Relaxed structures from a DFT study of these cases:
- MoOCl4 adsorbed on amorphous Si2N2O with 1.7 NH2, 3.4 OH and 3.4 NH per nm²
- the reaction O-H* + MoOCl4 → O-MoOCl3* + HCl on amorphous Si2N2O with 1.7 NH2, 3.4 OH and 3.4 NH per nm²
- the reaction O-H* + MoOCl4 → O-MoCl4(OH)* on amorphous Si2N2O with 1.7 NH2, 3.4 OH and 3.4 NH per nm²
- the reaction N-H* + MoOCl4 → N-MoOCl3* + HCl on amorphous Si2N2O with 1.7 NH2, 3.4 OH and 3.4 NH per nm²

They can include metastable forms and reference structures, such as a clean host or a free molecule. Learned potentials proposed many of the starting structures, and made any amorphous part.

A slab (Cl3H23MoN38O19Si35), relaxed in r2SCAN+rVV10 with the first 43 atoms held:
119
Lattice="10.922 0 0 0.0679 10.7905 0 0 0 30" pbc="T T F"
H 0.708 9.594 6
H 10.115 7.177 6.79
N 0.896 10.101 6.853
H 7.608 5.787 6.981
H 4.85 7.588 7.139
H 3.106 3.447 7.18
H 0.412 4.178 7.15
H 6.426 8.573 7.28
H 3.903 5.499 7.486
H 7.761 3.693 7.649
O 9.733 1.228 7.785
H 4.053 0.94 7.923
N 7.094 8.241 7.956
Si 10.594 10.637 7.956
N 2.712 3.195 8.079
Si 4.576 6.609 8.206
Si 7.427 6.565 8.23
Si 10.137 7.73 8.165
N 9.49 9.339 8.226
N 7.232 0.273 8.261
Si 1.631 9.395 8.302
H 3.095 9.39 8.338
N 7.762 3.068 8.436
Si 1.142 3.917 8.402
H 6.286 0.528 8.525
Si 8.35 1.5 8.583
N 0.922 7.84 8.628
Si 3.59 1.934 8.909
Si 7.85 9.495 8.861
N 6.018 6.035 9.082
N 8.939 6.819 9.06
N 0.775 10.541 9.269
N 3.588 7.161 9.469
O 0.424 2.97 9.571
N 1.164 5.246 9.554
Si 1.85 6.815 9.665
O 4.874 2.335 9.835
O 2.588 1.441 10.069
Si 8.107 3.356 10.133
N 8.503 1.684 10.304
N 9.365 4.446 10.44
Si 9.002 6.091 10.548
Si 0.161 4.258 10.594
Si 1.455 0.443 10.61
N 7.645 9.662 10.616
Si 6.158 5.464 10.725
N 6.687 3.829 10.954
Si 3.832 7.178 11.188
Si 7.762 0.542 11.26
Si 5.563 2.569 11.293
O 10.33 6.605 11.304
N 2.1 7.255 11.346
O 2.445 10.033 11.267
N 7.521 6.312 11.374
O 4.796 5.893 11.496
N 0.431 1.045 11.89
N 6.27 1.118 11.985
O 4.395 8.374 12.139
Si 1.794 8.781 12.061
N 0.124 9.111 12.062
O 4.589 3.376 12.289
N 0.408 4.021 12.328
Si 7.955 9.217 12.327
N 8.792 10.733 12.54
Si 10.417 7.648 12.558
Si 10.462 10.617 12.683
Si 0.833 2.42 12.879
Si 7.997 6.419 13.007
N 8.815 7.917 12.975
N 2.454 2.24 13.329
N 6.638 9.333 13.444
Si 5.923 0.187 13.471
Si 3.685 3.383 13.604
Si 3.968 8.99 13.646
Si 10.735 5.085 13.715
N 0.347 6.757 13.719
N 2.301 8.679 13.707
N 4.308 10.691 13.735
N 8.965 5.163 13.757
O 3.176 4.821 14.118
N 6.818 6.433 14.223
O 10.92 2.133 14.283
O 10.713 10.461 14.305
Si 3.255 1.138 14.406
O 6.591 0.985 14.742
Si 6.393 8.056 14.67
Si 1.379 7.678 14.785
N 4.385 2.426 14.865
O 6.804 3.705 14.863
Si 7.657 5.075 14.938
N 4.747 8.23 14.949
N 0.586 4.573 15.149
Si 0.346 0.846 15.231
Si 6.022 2.366 15.408
H 4.222 7.502 15.433
N 2.037 0.635 15.497
H 0.338 3.659 15.494
Si 2.227 5.001 15.47
H 10.766 9.065 15.598
N 2.343 6.669 15.78
O 0.578 8.531 15.922
O 7.344 8.237 16.023
H 2.305 10.621 16.084
H 7.353 9.103 16.447
H 3.409 3.434 16.487
O 10.45 0.912 16.625
N 8.172 5.388 16.565
O 2.714 4.071 16.706
H 2.238 6.914 16.759
H 8.671 4.604 16.988
N 6.288 2.298 17.077
Cl 5.378 5.87 17.291
H 0.021 1.021 17.44
H 6.212 1.434 17.589
H 6.061 3.094 17.655
Mo 7.567 6.589 17.97
Cl 9.463 7.861 18.164
Cl 6.339 8.36 18.897
O 7.805 5.605 19.277

A slab (H24N38O18Si35), relaxed in r2SCAN+rVV10 with the first 43 atoms held:
115
Lattice="10.922 0 0 0.0679 10.7905 0 0 0 30" pbc="T T F"
H 0.708 9.594 6
H 10.115 7.177 6.79
N 0.896 10.101 6.853
H 7.608 5.787 6.981
H 4.85 7.588 7.139
H 3.106 3.447 7.18
H 0.412 4.178 7.15
H 6.426 8.573 7.28
H 3.903 5.499 7.486
H 7.761 3.693 7.649
O 9.733 1.228 7.785
H 4.053 0.94 7.923
N 7.094 8.241 7.956
Si 10.594 10.637 7.956
N 2.712 3.195 8.079
Si 4.576 6.609 8.206
Si 7.427 6.565 8.23
Si 10.137 7.73 8.165
N 9.49 9.339 8.226
N 7.232 0.273 8.261
Si 1.631 9.395 8.302
H 3.095 9.39 8.338
N 7.762 3.068 8.436
Si 1.142 3.917 8.402
H 6.286 0.528 8.525
Si 8.35 1.5 8.583
N 0.922 7.84 8.628
Si 3.59 1.934 8.909
Si 7.85 9.495 8.861
N 6.018 6.035 9.082
N 8.939 6.819 9.06
N 0.775 10.541 9.269
N 3.588 7.161 9.469
O 0.424 2.97 9.571
N 1.164 5.246 9.554
Si 1.85 6.815 9.665
O 4.874 2.335 9.835
O 2.588 1.441 10.069
Si 8.107 3.356 10.133
N 8.503 1.684 10.304
N 9.365 4.446 10.44
Si 9.002 6.091 10.548
Si 0.161 4.258 10.594
Si 1.461 0.441 10.605
N 7.658 9.66 10.612
Si 6.165 5.468 10.731
N 6.686 3.83 10.952
Si 3.833 7.176 11.188
Si 7.76 0.54 11.257
Si 5.563 2.571 11.291
O 10.34 6.623 11.275
N 2.1 7.258 11.347
O 2.445 10.034 11.273
N 7.525 6.312 11.392
O 4.798 5.894 11.498
N 0.431 1.043 11.874
N 6.259 1.108 11.961
O 4.377 8.373 12.148
Si 1.815 8.779 12.074
N 0.142 9.11 12.131
O 4.587 3.37 12.292
N 0.416 4.015 12.319
Si 7.956 9.206 12.318
N 8.799 10.727 12.539
Si 10.42 7.627 12.554
Si 10.462 10.638 12.653
Si 0.825 2.413 12.881
Si 8.002 6.407 13.04
N 8.825 7.913 12.976
N 2.448 2.218 13.311
Si 5.908 0.181 13.444
N 6.622 9.334 13.401
Si 3.671 3.366 13.598
Si 10.722 5.036 13.716
N 0.363 6.711 13.693
N 2.315 8.662 13.73
Si 3.993 8.978 13.673
N 8.97 5.148 13.762
N 4.295 10.685 13.754
O 3.154 4.811 14.11
O 10.85 2.128 14.224
N 6.862 6.456 14.29
O 10.742 10.53 14.336
Si 3.228 1.133 14.432
O 6.603 0.99 14.686
Si 1.386 7.621 14.735
Si 6.457 8.103 14.703
O 6.782 3.681 14.783
H 10.81 9.627 14.809
N 4.363 2.426 14.88
Si 7.66 5.037 14.983
N 4.784 8.21 14.962
N 0.604 4.532 15.145
Si 0.265 1.028 15.412
Si 6.014 2.353 15.368
H 4.282 7.439 15.392
N 1.994 0.734 15.537
Si 2.228 4.979 15.475
H 0.232 3.761 15.678
O 0.315 8.507 15.673
N 2.313 6.661 15.793
O 7.419 8.468 15.971
H 7.555 9.401 16.164
H 2.252 0.412 16.461
H 3.319 3.368 16.494
H 0.596 8.976 16.467
N 8.036 5.214 16.613
O 10.427 1.012 16.74
O 2.821 4.163 16.742
H 2.301 6.907 16.773
H 8.473 6.064 16.938
N 6.192 2.158 17.045
H 8.261 4.417 17.186
H 7.023 1.688 17.379
H 5.924 2.898 17.676
